Relaxed structures from a DFT study of B on C's site at the Si core of the basal 90° Shockley partial in SiC (P63mc)

They can include metastable forms and reference structures, such as a clean host or a free molecule. Learned potentials proposed many of the starting structures, and made any amorphous part.

The defect in the dipole's cell (BC447Si448, net moment 1 μB), relaxed in r2SCAN:
896
Lattice="19.5527 -20.1928 -1.5565 17.7566 20.1928 1.5522 0 0 12.3107" pbc="T T T"
Si 8.975 -2.385 -0.185
C 8.89 -5.503 -0.063
C 17.58 -17.963 -0.012
Si 19.372 -17.34 -0.008
C 19.455 -15.448 -0.01
Si 15.94 -14.792 -0.011
Si 21.244 -14.823 -0.011
C 15.97 -12.903 -0.011
C 21.283 -12.921 -0.013
Si 14.206 -12.273 -0.012
Si 19.512 -12.287 -0.012
Si 24.853 -12.311 -0.019
C 14.204 -10.4 -0.013
C 19.52 -10.395 -0.011
C 24.863 -10.401 -0.013
Si 12.429 -9.789 -0.014
Si 17.742 -9.764 -0.011
Si 23.083 -9.756 -0.012
Si 28.432 -9.762 -0.016
C 12.411 -7.915 -0.019
C 17.719 -7.872 -0.01
C 23.072 -7.846 -0.009
C 28.441 -7.837 -0.01
Si 8.883 -7.352 -0.035
Si 14.17 -7.281 -0.012
Si 19.488 -7.241 -0.009
Si 24.856 -7.201 -0.01
Si 30.236 -7.209 -0.014
C 14.129 -5.405 -0.009
C 19.434 -5.351 -0.007
C 24.822 -5.289 -0.003
C 30.265 -5.31 -0.014
Si 10.644 -4.886 -0.019
Si 5.409 -4.812 -0.022
Si 15.873 -4.748 -0.006
Si 21.199 -4.708 -0.009
Si 32.076 -4.689 -0.011
Si 26.615 -4.62 0.021
C 10.653 -3.055 -0.009
C 5.492 -2.925 -0.019
C 15.773 -2.856 0.001
C 21.083 -2.811 -0.01
C 32.189 -2.783 -0.001
Si 13.988 -2.253 0.003
Si 3.791 -2.238 0.011
Si 19.264 -2.199 -0.005
Si 24.642 -2.127 0.018
Si 30.392 -2.104 -0.014
C 13.785 -0.366 0.027
C 19.056 -0.312 -0.002
C 36.01 -0.302 -0.004
C 26.528 -2.682 0.095
C 4.056 -0.345 0.071
Si 5.933 0.244 0.122
Si 11.991 0.229 0.071
Si 27.182 0.543 0.342
Si 9.406 0.205 1.201
C 8.073 -3.027 1.362
Si 25.066 0.536 1.419
C 8.968 2.095 1.413
C 20.232 -17.979 1.534
C 22.12 -15.466 1.529
C 16.806 -15.43 1.527
Si 23.92 -14.851 1.522
Si 18.585 -14.807 1.527
C 13.325 -12.881 1.528
C 18.622 -12.911 1.527
C 23.953 -12.94 1.522
Si 16.857 -12.279 1.527
Si 22.178 -12.295 1.526
C 11.548 -10.409 1.526
C 16.859 -10.397 1.527
C 22.189 -10.395 1.527
C 27.539 -10.411 1.522
Si 9.772 -9.806 1.523
Si 15.084 -9.775 1.527
Si 20.408 -9.761 1.528
Si 25.76 -9.755 1.524
C 9.764 -7.942 1.511
C 15.062 -7.892 1.525
C 20.389 -7.862 1.53
C 25.761 -7.833 1.529
Si 11.529 -7.324 1.525
Si 16.823 -7.256 1.529
Si 22.166 -7.226 1.529
Si 27.55 -7.187 1.531
C 6.257 -5.455 1.515
C 11.508 -5.463 1.529
C 16.771 -5.37 1.532
C 22.115 -5.331 1.532
C 27.556 -5.266 1.542
Si 8.029 -4.876 1.457
Si 13.241 -4.786 1.529
Si 18.525 -4.726 1.532
Si 23.889 -4.678 1.532
Si 29.39 -4.657 1.528
C 2.891 -2.87 1.541
C 13.167 -2.896 1.541
C 18.411 -2.832 1.535
C 23.765 -2.781 1.539
Si 6.373 -2.357 1.526
Si 11.396 -2.31 1.526
Si 16.609 -2.216 1.542
Si 21.935 -2.178 1.535
Si 33.126 -2.178 1.529
C 21.693 -0.293 1.532
C 33.364 -0.28 1.509
Si 19.892 0.329 1.541
Si 35.165 0.338 1.529
Si 29.939 0.406 1.517
C 19.725 2.221 1.542
Si 5.183 2.797 1.544
Si 10.753 2.758 1.515
Si 16.154 2.822 1.546
Si 21.467 2.868 1.541
Si 31.861 2.9 1.543
C 5.249 4.697 1.535
C 10.688 4.659 1.53
C 16.068 4.712 1.542
C 21.396 4.751 1.545
C 31.921 4.784 1.543
Si 7.057 5.308 1.508
Si 12.469 5.316 1.539
Si 17.838 5.356 1.543
Si 28.427 5.46 1.546
C 7.077 7.229 1.527
C 12.444 7.225 1.54
C 17.798 7.251 1.543
C 23.118 7.284 1.547
C 28.426 7.323 1.542
Si 10.654 7.854 1.537
Si 16.012 7.871 1.543
Si 21.341 7.889 1.544
Si 26.651 7.917 1.547
C 10.658 9.769 1.542
C 16.007 9.765 1.543
C 21.329 9.766 1.542
C 26.643 9.777 1.538
Si 14.228 10.403 1.543
Si 19.557 10.397 1.543
Si 24.867 10.384 1.539
C 14.252 12.309 1.546
C 19.572 12.287 1.544
C 24.866 12.251 1.535
Si 16.039 12.931 1.546
Si 21.347 12.9 1.542
C 16.096 14.825 1.549
C 21.39 14.781 1.543
Si 17.891 15.45 1.549
C 29.46 -2.759 1.562
Si 27.661 -2.109 1.59
C 11.156 -0.421 1.592
C 1.346 -0.316 1.551
C 16.393 -0.331 1.559
Si 3.153 0.303 1.568
Si 14.57 0.285 1.583
C 3.354 2.195 1.551
C 14.383 2.178 1.55
C 30.083 2.297 1.559
C 24.914 2.384 1.551
Si 26.665 2.995 1.598
C 26.665 4.847 1.571
Si 23.145 5.407 1.551
C 18.007 17.347 1.556
Si 16.257 17.993 1.553
C 28.156 -0.24 1.706
C 6.746 -0.522 1.758
C 8.278 -0.527 2.471
Si 8.809 -2.357 2.905
Si 8.882 -7.339 3.045
C 8.878 -5.479 3.02
Si 10.617 -4.83 3.049
Si 24.683 -2.127 3.044
C 24.408 -0.239 3.005
C 30.803 -0.249 3.019
Si 7.942 2.72 2.972
C 7.954 4.641 3.026
C 17.575 -17.963 3.066
Si 19.368 -17.34 3.069
C 19.452 -15.447 3.067
Si 15.95 -14.78 3.067
Si 21.242 -14.822 3.066
C 15.976 -12.896 3.067
C 21.281 -12.92 3.065
Si 14.208 -12.275 3.068
Si 19.511 -12.287 3.066
Si 24.855 -12.311 3.058
C 14.206 -10.403 3.066
C 19.519 -10.395 3.067
C 24.866 -10.399 3.063
Si 12.431 -9.793 3.064
Si 17.741 -9.766 3.067
Si 23.084 -9.756 3.066
Si 28.433 -9.76 3.063
C 12.417 -7.926 3.059
C 17.718 -7.873 3.068
C 23.075 -7.845 3.068
C 28.442 -7.831 3.072
Si 14.172 -7.283 3.063
Si 19.488 -7.242 3.069
Si 24.859 -7.2 3.067
Si 30.236 -7.208 3.074
C 14.132 -5.406 3.064
C 19.432 -5.352 3.071
C 24.83 -5.289 3.068
C 30.264 -5.293 3.084
Si 5.41 -4.817 3.064
Si 15.873 -4.746 3.071
Si 21.197 -4.709 3.071
Si 32.088 -4.699 3.073
Si 26.624 -4.623 3.071
C 5.498 -2.94 3.073
C 10.575 -2.936 3.056
C 15.769 -2.853 3.078
C 21.076 -2.815 3.073
C 32.184 -2.8 3.081
C 26.571 -2.687 3.075
Si 3.787 -2.248 3.08
Si 13.979 -2.247 3.085
Si 19.261 -2.2 3.075
Si 30.406 -2.123 3.076
C 13.7 -0.366 3.14
C 3.974 -0.349 3.11
C 19.048 -0.315 3.074
C 36.005 -0.301 3.077
Si 5.767 0.241 3.146
Si 0.507 0.322 3.095
Si 17.247 0.312 3.087
Si 22.549 0.361 3.051
Si 32.563 0.365 3.055
C 6.069 2.131 3.067
C 11.663 2.12 3.086
C 17.071 2.205 3.082
C 22.355 2.248 3.081
C 32.708 2.258 3.078
C 27.527 2.375 3.145
Si 2.488 2.831 3.093
Si 13.453 2.783 3.09
Si 18.825 2.844 3.079
Si 24.07 2.932 3.102
Si 34.487 2.873 3.077
Si 29.278 3.003 3.09
C 13.377 4.681 3.08
C 18.741 4.731 3.081
C 24.031 4.802 3.099
C 29.298 4.853 3.083
Si 9.759 5.279 3.065
Si 15.157 5.336 3.082
Si 20.5 5.375 3.082
Si 25.782 5.447 3.105
Si 31.07 5.439 3.081
C 9.758 7.207 3.075
C 15.123 7.238 3.082
C 20.463 7.263 3.082
C 25.77 7.312 3.09
Si 7.978 7.863 3.069
Si 13.333 7.86 3.081
Si 18.682 7.879 3.081
Si 23.993 7.905 3.085
Si 29.31 7.921 3.082
C 13.333 9.765 3.083
C 18.672 9.766 3.082
C 23.983 9.771 3.079
Si 11.554 10.417 3.082
Si 16.898 10.4 3.082
Si 22.211 10.392 3.08
C 11.571 12.335 3.087
C 16.919 12.298 3.084
C 22.217 12.271 3.08
Si 18.699 12.919 3.084
Si 23.99 12.869 3.073
Si 13.366 12.95 3.084
C 13.414 14.85 3.087
C 18.755 14.808 3.086
Si 20.539 15.428 3.084
Si 15.222 15.467 3.088
C 15.338 17.366 3.094
Si 18.913 17.979 3.095
Si 11.821 0.22 3.187
Si 27.868 0.566 3.425
Si 8.34 0.214 4.293
C 8.058 -3.006 4.496
Si 29.984 0.542 4.487
C 8.796 2.081 4.503
C 20.231 -17.977 4.607
Si 22.038 -17.358 4.611
C 22.119 -15.464 4.603
C 16.804 -15.433 4.606
Si 18.584 -14.808 4.607
Si 23.92 -14.849 4.597
C 13.322 -12.887 4.606
C 18.622 -12.912 4.606
C 23.953 -12.938 4.597
Si 16.857 -12.279 4.607
Si 22.178 -12.294 4.602
C 11.549 -10.409 4.603
C 16.859 -10.396 4.606
C 22.19 -10.394 4.604
C 27.538 -10.41 4.599
Si 9.773 -9.807 4.598
Si 15.084 -9.773 4.605
Si 20.409 -9.76 4.605
Si 25.76 -9.753 4.603
C 9.765 -7.944 4.584
C 15.061 -7.89 4.604
C 20.391 -7.859 4.607
C 25.76 -7.83 4.607
Si 11.528 -7.322 4.589
Si 16.822 -7.255 4.606
Si 22.169 -7.223 4.607
Si 27.545 -7.179 4.612
C 6.258 -5.462 4.597
C 11.507 -5.457 4.582
C 16.77 -5.37 4.609
C 22.124 -5.325 4.608
C 27.534 -5.244 4.624
Si 8.021 -4.867 4.556
Si 13.247 -4.797 4.603
Si 18.524 -4.726 4.61
Si 23.904 -4.671 4.607
Si 29.342 -4.61 4.609
C 2.895 -2.865 4.621
C 13.181 -2.917 4.613
C 18.408 -2.833 4.613
C 23.808 -2.765 4.6
C 29.338 -2.632 4.605
Si 11.415 -2.364 4.626
Si 6.377 -2.298 4.609
Si 16.609 -2.217 4.617
Si 21.95 -2.176 4.604
Si 33.129 -2.178 4.609
C 1.362 -0.316 4.642
C 16.405 -0.331 4.624
C 21.698 -0.293 4.584
C 33.359 -0.282 4.606
Si 14.595 0.287 4.64
Si 19.892 0.329 4.604
Si 35.161 0.338 4.617
Si 25.119 0.391 4.597
C 3.368 2.189 4.635
C 14.398 2.18 4.623
C 19.722 2.22 4.617
C 24.959 2.286 4.631
C 30.136 2.391 4.621
Si 10.683 2.685 4.599
Si 5.203 2.783 4.628
Si 16.161 2.825 4.621
Si 21.462 2.867 4.618
Si 31.892 2.939 4.619
C 10.655 4.619 4.61
C 5.256 4.687 4.615
C 16.072 4.714 4.62
C 21.394 4.751 4.621
C 26.663 4.834 4.647
C 31.939 4.81 4.619
Si 7.064 5.295 4.588
Si 12.452 5.296 4.616
Si 17.84 5.357 4.62
Si 23.14 5.418 4.627
Si 28.425 5.452 4.63
C 7.08 7.221 4.604
C 12.436 7.215 4.618
C 17.8 7.252 4.62
C 23.115 7.291 4.624
C 28.425 7.318 4.623
Si 10.652 7.854 4.614
Si 16.014 7.871 4.62
Si 21.339 7.892 4.621
Si 26.651 7.916 4.626
C 10.657 9.77 4.619
C 16.008 9.765 4.621
C 21.328 9.768 4.62
C 26.643 9.775 4.615
Si 14.23 10.404 4.62
Si 19.557 10.397 4.621
Si 24.868 10.386 4.617
C 14.253 12.31 4.623
C 19.572 12.287 4.622
C 24.867 12.256 4.612
Si 16.041 12.93 4.623
Si 21.346 12.899 4.62
C 16.098 14.825 4.626
C 21.39 14.779 4.621
Si 17.893 15.451 4.627
C 18.009 17.35 4.634
Si 16.258 17.993 4.631
Si 27.387 -2.077 4.668
C 6.595 -0.402 4.688
Si 3.181 0.298 4.667
Si 26.668 2.975 4.673
C 11.025 -0.534 4.836
C 26.898 -0.233 4.781
C 9.483 -0.554 5.513
Si 8.975 -2.385 5.97
C 17.58 -17.963 6.142
Si 19.372 -17.34 6.147
C 19.455 -15.447 6.145
Si 15.94 -14.792 6.144
Si 21.244 -14.823 6.144
C 15.97 -12.903 6.144
C 21.283 -12.92 6.142
Si 14.206 -12.273 6.144
Si 19.512 -12.286 6.143
Si 24.853 -12.309 6.135
C 14.204 -10.4 6.143
C 19.52 -10.395 6.144
C 24.865 -10.398 6.141
Si 12.429 -9.789 6.141
Si 17.742 -9.764 6.144
Si 23.084 -9.755 6.143
Si 28.433 -9.761 6.14
C 12.411 -7.915 6.136
C 17.719 -7.872 6.145
C 23.074 -7.845 6.146
C 28.442 -7.832 6.146
Si 8.883 -7.352 6.12
Si 14.17 -7.282 6.143
Si 19.488 -7.241 6.146
Si 24.858 -7.199 6.147
Si 30.236 -7.208 6.138
C 8.89 -5.503 6.092
C 14.129 -5.405 6.146
C 19.434 -5.351 6.147
C 30.263 -5.293 6.132
Si 10.644 -4.886 6.136
Si 5.409 -4.812 6.134
Si 15.873 -4.748 6.149
Si 21.199 -4.708 6.146
Si 32.082 -4.692 6.144
C 10.653 -3.055 6.146
C 5.492 -2.926 6.137
C 21.081 -2.811 6.143
C 32.167 -2.783 6.137
Si 19.263 -2.199 6.149
Si 30.374 -2.117 6.122
C 24.249 -0.26 6.106
C 36.012 -0.303 6.15
C 30.645 -0.218 6.079
Si 22.493 0.354 6.133
Si 32.504 0.372 6.127
C 11.69 2.121 6.142
Si 7.953 2.723 6.09
C 7.958 4.644 6.125
Si 9.759 5.283 6.144
Si 7.978 7.863 6.146
C 24.828 -5.286 6.152
Si 26.621 -4.621 6.187
C 15.773 -2.856 6.156
C 26.564 -2.684 6.242
Si 13.988 -2.253 6.159
Si 3.792 -2.238 6.166
Si 24.648 -2.125 6.168
C 13.785 -0.366 6.183
C 4.056 -0.345 6.227
C 19.055 -0.312 6.153
Si 11.991 0.229 6.226
Si 0.501 0.323 6.168
Si 17.24 0.311 6.166
C 6.1 2.14 6.184
C 17.068 2.204 6.162
C 22.348 2.247 6.153
C 32.698 2.259 6.155
C 27.515 2.354 6.223
Si 13.465 2.795 6.153
Si 18.824 2.842 6.159
Si 24.067 2.935 6.154
Si 34.483 2.87 6.158
Si 29.269 2.955 6.176
C 13.382 4.688 6.155
C 18.741 4.729 6.159
C 24.029 4.803 6.159
C 29.292 4.824 6.167
Si 15.16 5.339 6.157
Si 20.5 5.374 6.16
Si 25.783 5.444 6.18
Si 31.064 5.429 6.16
C 9.758 7.209 6.152
C 15.124 7.24 6.158
C 20.463 7.262 6.16
C 25.77 7.31 6.166
Si 13.334 7.859 6.156
Si 18.682 7.879 6.16
Si 23.994 7.905 6.162
Si 29.31 7.922 6.159
C 13.334 9.763 6.158
C 18.673 9.765 6.16
C 23.984 9.771 6.157
Si 11.555 10.413 6.158
Si 16.898 10.399 6.16
Si 22.211 10.391 6.158
C 11.575 12.329 6.162
C 16.92 12.297 6.162
C 22.217 12.27 6.158
Si 13.369 12.947 6.163
Si 18.7 12.919 6.161
Si 23.991 12.867 6.152
C 13.42 14.847 6.167
C 18.756 14.809 6.164
Si 20.54 15.43 6.163
Si 15.226 15.465 6.166
C 15.339 17.365 6.169
Si 18.917 17.98 6.175
Si 5.933 0.244 6.278
Si 27.185 0.539 6.516
Si 9.406 0.205 7.357
C 8.073 -3.027 7.518
Si 8.029 -4.876 7.612
Si 25.07 0.535 7.574
C 8.968 2.095 7.568
C 20.232 -17.979 7.689
C 22.12 -15.465 7.684
C 16.808 -15.428 7.682
Si 23.92 -14.851 7.677
Si 18.586 -14.805 7.683
C 13.325 -12.882 7.683
C 18.623 -12.91 7.682
C 23.953 -12.94 7.676
Si 16.857 -12.28 7.682
Si 22.179 -12.295 7.68
C 11.548 -10.409 7.681
C 16.859 -10.397 7.682
C 22.189 -10.395 7.682
C 27.539 -10.411 7.677
Si 9.772 -9.806 7.678
Si 15.084 -9.775 7.682
Si 20.408 -9.761 7.683
Si 25.76 -9.755 7.68
C 9.764 -7.942 7.666
C 15.062 -7.892 7.681
C 20.389 -7.862 7.684
C 25.761 -7.833 7.685
Si 11.529 -7.324 7.681
Si 16.823 -7.256 7.684
Si 22.166 -7.226 7.685
Si 27.55 -7.187 7.692
C 6.257 -5.456 7.671
C 11.508 -5.463 7.684
C 16.771 -5.37 7.687
C 22.115 -5.331 7.686
C 27.556 -5.266 7.703
Si 13.241 -4.786 7.685
Si 18.525 -4.726 7.687
Si 23.889 -4.678 7.689
Si 29.391 -4.657 7.69
C 2.891 -2.87 7.697
C 13.167 -2.896 7.697
C 18.411 -2.832 7.69
C 23.764 -2.781 7.685
C 29.461 -2.76 7.658
Si 6.373 -2.357 7.681
Si 11.396 -2.31 7.681
Si 16.609 -2.216 7.697
Si 21.935 -2.178 7.685
Si 33.125 -2.178 7.682
C 11.156 -0.421 7.747
C 1.346 -0.316 7.706
C 16.393 -0.331 7.714
C 21.692 -0.293 7.684
C 33.363 -0.28 7.657
Si 3.153 0.303 7.723
Si 14.57 0.285 7.738
Si 19.892 0.329 7.694
Si 35.165 0.338 7.681
Si 29.936 0.406 7.673
C 3.354 2.195 7.706
C 14.383 2.178 7.705
C 19.725 2.221 7.697
C 30.084 2.297 7.708
C 24.915 2.384 7.708
Si 5.183 2.797 7.699
Si 10.753 2.758 7.67
Si 16.154 2.822 7.701
Si 21.467 2.868 7.695
Si 31.86 2.9 7.699
C 5.249 4.697 7.69
C 10.688 4.659 7.686
C 16.068 4.712 7.698
C 21.396 4.751 7.7
C 26.666 4.846 7.728
C 31.921 4.784 7.698
Si 7.057 5.308 7.663
Si 12.469 5.316 7.694
Si 17.838 5.356 7.698
Si 23.145 5.407 7.705
Si 28.427 5.46 7.704
C 7.077 7.229 7.681
C 12.444 7.225 7.696
C 17.799 7.251 7.698
C 23.118 7.284 7.701
C 28.426 7.323 7.698
Si 10.654 7.853 7.692
Si 16.013 7.87 7.698
Si 21.341 7.889 7.699
Si 26.651 7.917 7.703
C 10.657 9.769 7.696
C 16.008 9.764 7.699
C 21.329 9.766 7.697
C 26.643 9.777 7.693
Si 14.229 10.402 7.699
Si 19.557 10.397 7.698
Si 24.867 10.384 7.695
C 14.253 12.308 7.701
C 19.573 12.287 7.7
C 24.866 12.251 7.69
Si 16.04 12.93 7.701
Si 21.347 12.899 7.697
C 16.098 14.824 7.704
C 21.39 14.781 7.698
Si 17.893 15.45 7.704
C 18.01 17.347 7.709
Si 16.261 17.993 7.707
Si 27.665 -2.109 7.769
Si 26.666 2.992 7.757
C 6.746 -0.522 7.914
C 28.162 -0.243 7.877
C 8.278 -0.527 8.627
Si 8.809 -2.357 9.061
Si 7.942 2.72 9.127
C 17.576 -17.961 9.221
Si 19.368 -17.339 9.225
C 19.453 -15.446 9.222
Si 15.95 -14.78 9.223
Si 21.242 -14.821 9.221
C 15.976 -12.896 9.222
C 21.282 -12.92 9.22
Si 14.208 -12.275 9.223
Si 19.511 -12.286 9.221
Si 24.855 -12.312 9.213
C 14.206 -10.403 9.222
C 19.519 -10.395 9.222
C 24.865 -10.402 9.218
Si 12.431 -9.793 9.219
Si 17.741 -9.766 9.222
Si 23.084 -9.757 9.221
Si 28.432 -9.761 9.219
C 12.417 -7.926 9.214
C 17.718 -7.873 9.223
C 23.072 -7.847 9.223
C 28.441 -7.837 9.228
Si 8.882 -7.339 9.2
Si 14.172 -7.283 9.218
Si 19.487 -7.242 9.224
Si 24.856 -7.202 9.225
Si 30.237 -7.21 9.226
C 8.878 -5.479 9.175
C 14.132 -5.406 9.219
C 19.432 -5.352 9.226
C 24.824 -5.293 9.224
C 30.268 -5.312 9.23
Si 5.409 -4.817 9.22
Si 10.617 -4.831 9.204
Si 15.873 -4.746 9.226
Si 21.197 -4.709 9.226
Si 32.081 -4.695 9.227
Si 26.617 -4.622 9.237
C 5.497 -2.94 9.228
C 10.575 -2.936 9.211
C 15.77 -2.852 9.233
C 21.078 -2.815 9.226
C 32.204 -2.798 9.219
C 26.534 -2.687 9.221
Si 3.786 -2.248 9.236
Si 13.979 -2.247 9.241
Si 19.263 -2.2 9.23
Si 24.674 -2.128 9.194
Si 30.422 -2.106 9.211
C 19.049 -0.315 9.229
C 36.003 -0.301 9.231
C 24.397 -0.238 9.156
C 30.824 -0.224 9.154
Si 0.505 0.322 9.249
Si 17.248 0.312 9.242
Si 22.547 0.361 9.204
Si 32.57 0.376 9.206
C 6.069 2.131 9.223
C 11.663 2.12 9.241
C 17.071 2.205 9.237
C 22.352 2.248 9.235
C 32.715 2.266 9.231
Si 2.488 2.831 9.248
Si 13.453 2.783 9.245
Si 18.825 2.844 9.234
Si 34.489 2.877 9.232
Si 29.28 2.996 9.248
C 7.954 4.641 9.181
C 13.378 4.681 9.236
C 18.741 4.731 9.236
C 29.3 4.849 9.238
Si 9.759 5.279 9.22
Si 15.157 5.335 9.237
Si 20.5 5.375 9.237
Si 31.07 5.437 9.237
C 9.758 7.207 9.23
C 15.123 7.238 9.237
C 20.463 7.263 9.237
C 25.77 7.312 9.245
Si 7.978 7.863 9.224
Si 13.333 7.86 9.237
Si 18.683 7.879 9.237
Si 23.993 7.905 9.24
Si 29.31 7.921 9.237
C 13.333 9.764 9.238
C 18.672 9.766 9.237
C 23.983 9.771 9.235
Si 11.554 10.416 9.235
Si 16.898 10.4 9.238
Si 22.211 10.392 9.236
C 11.571 12.334 9.236
C 16.919 12.298 9.24
C 22.217 12.271 9.235
Si 18.699 12.919 9.239
Si 23.99 12.869 9.229
Si 13.366 12.95 9.238
C 18.755 14.808 9.242
C 13.414 14.85 9.239
Si 20.539 15.428 9.24
Si 15.222 15.467 9.241
C 15.338 17.366 9.239
C 13.7 -0.365 9.295
C 3.973 -0.349 9.266
Si 5.766 0.241 9.302
Si 11.821 0.22 9.342
C 27.53 2.369 9.302
Si 24.066 2.936 9.255
C 24.029 4.804 9.253
Si 25.782 5.447 9.26
Si 18.913 17.979 9.25
Si 27.867 0.554 9.596
Si 8.34 0.214 10.449
Si 29.993 0.515 10.648
C 9.765 -7.944 10.739
Si 11.528 -7.322 10.744
C 11.507 -5.458 10.737
Si 8.021 -4.867 10.711
C 8.058 -3.006 10.651
C 21.697 -0.292 10.74
Si 25.1 0.404 10.749
C 8.796 2.082 10.658
Si 7.064 5.294 10.743
C 20.231 -17.977 10.763
Si 22.038 -17.358 10.766
C 22.119 -15.464 10.759
C 16.806 -15.43 10.762
Si 18.585 -14.807 10.762
Si 23.919 -14.849 10.752
C 13.322 -12.888 10.762
C 18.623 -12.911 10.761
C 23.953 -12.939 10.752
Si 16.857 -12.279 10.762
Si 22.178 -12.295 10.758
C 11.549 -10.409 10.758
C 16.859 -10.396 10.762
C 22.189 -10.395 10.76
C 27.537 -10.413 10.755
Si 9.773 -9.807 10.753
Si 15.084 -9.773 10.76
Si 20.409 -9.761 10.761
Si 25.757 -9.758 10.758
C 15.061 -7.89 10.759
C 20.39 -7.86 10.762
C 25.753 -7.841 10.763
Si 16.823 -7.255 10.762
Si 22.168 -7.224 10.762
Si 27.536 -7.185 10.767
C 6.258 -5.462 10.752
C 16.77 -5.37 10.764
C 22.121 -5.326 10.764
C 27.516 -5.275 10.779
Si 13.247 -4.797 10.759
Si 18.524 -4.726 10.765
Si 23.9 -4.672 10.762
Si 29.331 -4.611 10.761
C 2.893 -2.865 10.777
C 13.182 -2.917 10.768
C 18.41 -2.833 10.769
C 23.803 -2.765 10.756
B 29.303 -2.594 10.754
Si 11.415 -2.364 10.781
Si 6.377 -2.298 10.764
Si 16.61 -2.217 10.772
Si 21.95 -2.176 10.76
Si 33.125 -2.177 10.764
Si 27.357 -2.056 10.824
C 6.594 -0.402 10.843
C 1.36 -0.316 10.797
C 16.406 -0.331 10.779
C 33.361 -0.277 10.762
Si 3.18 0.298 10.823
Si 14.596 0.287 10.796
Si 19.892 0.329 10.76
Si 35.16 0.339 10.772
C 3.368 2.189 10.79
C 14.399 2.18 10.778
C 19.721 2.221 10.773
C 24.95 2.296 10.785
C 30.138 2.379 10.777
Si 10.683 2.685 10.754
Si 5.202 2.783 10.783
Si 16.161 2.825 10.776
Si 21.461 2.868 10.772
Si 31.892 2.936 10.774
Si 26.666 2.974 10.825
C 10.655 4.619 10.765
C 5.256 4.687 10.771
C 16.073 4.714 10.775
C 21.393 4.752 10.776
C 26.662 4.834 10.802
C 31.939 4.809 10.775
Si 12.452 5.296 10.771
Si 17.84 5.357 10.775
Si 23.139 5.419 10.782
Si 28.426 5.449 10.785
C 7.08 7.221 10.759
C 12.436 7.214 10.773
C 17.8 7.252 10.776
C 23.115 7.291 10.779
C 28.425 7.316 10.778
Si 10.652 7.854 10.77
Si 16.014 7.871 10.775
Si 21.339 7.892 10.777
Si 26.651 7.916 10.781
C 10.658 9.77 10.773
C 16.007 9.765 10.776
C 21.327 9.768 10.775
C 26.643 9.775 10.771
Si 14.229 10.405 10.776
Si 19.556 10.398 10.776
Si 24.868 10.386 10.772
C 14.251 12.311 10.778
C 19.571 12.287 10.777
C 24.867 12.255 10.767
Si 16.039 12.932 10.778
Si 21.346 12.899 10.775
C 16.096 14.826 10.781
C 21.389 14.779 10.777
Si 17.891 15.452 10.782
C 18.007 17.35 10.788
Si 16.255 17.994 10.785
C 26.853 -0.211 10.932
C 11.025 -0.534 10.991
C 9.483 -0.554 11.668
Si 7.953 2.723 12.246
C 24.244 -0.258 12.264
C 30.676 -0.196 12.255
Si 0.499 0.323 12.324
Si 17.241 0.311 12.322
Si 22.49 0.356 12.291
Si 32.511 0.38 12.287
C 6.099 2.14 12.339
C 11.69 2.121 12.297
C 17.069 2.204 12.318
C 22.345 2.249 12.309
C 32.705 2.265 12.312
Si 13.466 2.795 12.308
Si 18.824 2.842 12.315
Si 24.063 2.939 12.308
Si 29.272 2.95 12.328
Si 34.486 2.873 12.314
C 7.958 4.644 12.281
C 13.383 4.687 12.311
C 18.741 4.729 12.315
C 24.028 4.805 12.315
C 29.293 4.821 12.322
Si 9.759 5.283 12.3
Si 15.16 5.339 12.312
Si 20.5 5.374 12.316
Si 25.782 5.445 12.334
Si 31.064 5.428 12.315
C 9.759 7.209 12.307
C 15.124 7.239 12.313
C 20.463 7.263 12.316
C 25.769 7.31 12.321
Si 7.978 7.863 12.302
Si 13.334 7.86 12.311
Si 18.682 7.879 12.315
Si 23.993 7.905 12.318
Si 29.31 7.922 12.314
C 13.334 9.763 12.313
C 18.672 9.766 12.315
C 23.983 9.771 12.312
Si 11.555 10.414 12.314
Si 16.898 10.4 12.315
Si 22.211 10.391 12.313
C 11.575 12.327 12.317
C 16.919 12.298 12.317
C 22.217 12.27 12.313
Si 18.699 12.92 12.317
Si 23.991 12.866 12.308
Si 13.366 12.95 12.318
C 13.417 14.85 12.322
C 18.754 14.81 12.319
Si 20.539 15.431 12.318
Si 15.222 15.468 12.321
C 15.339 17.367 12.324
Si 18.914 17.98 12.33
C 27.513 2.358 12.377
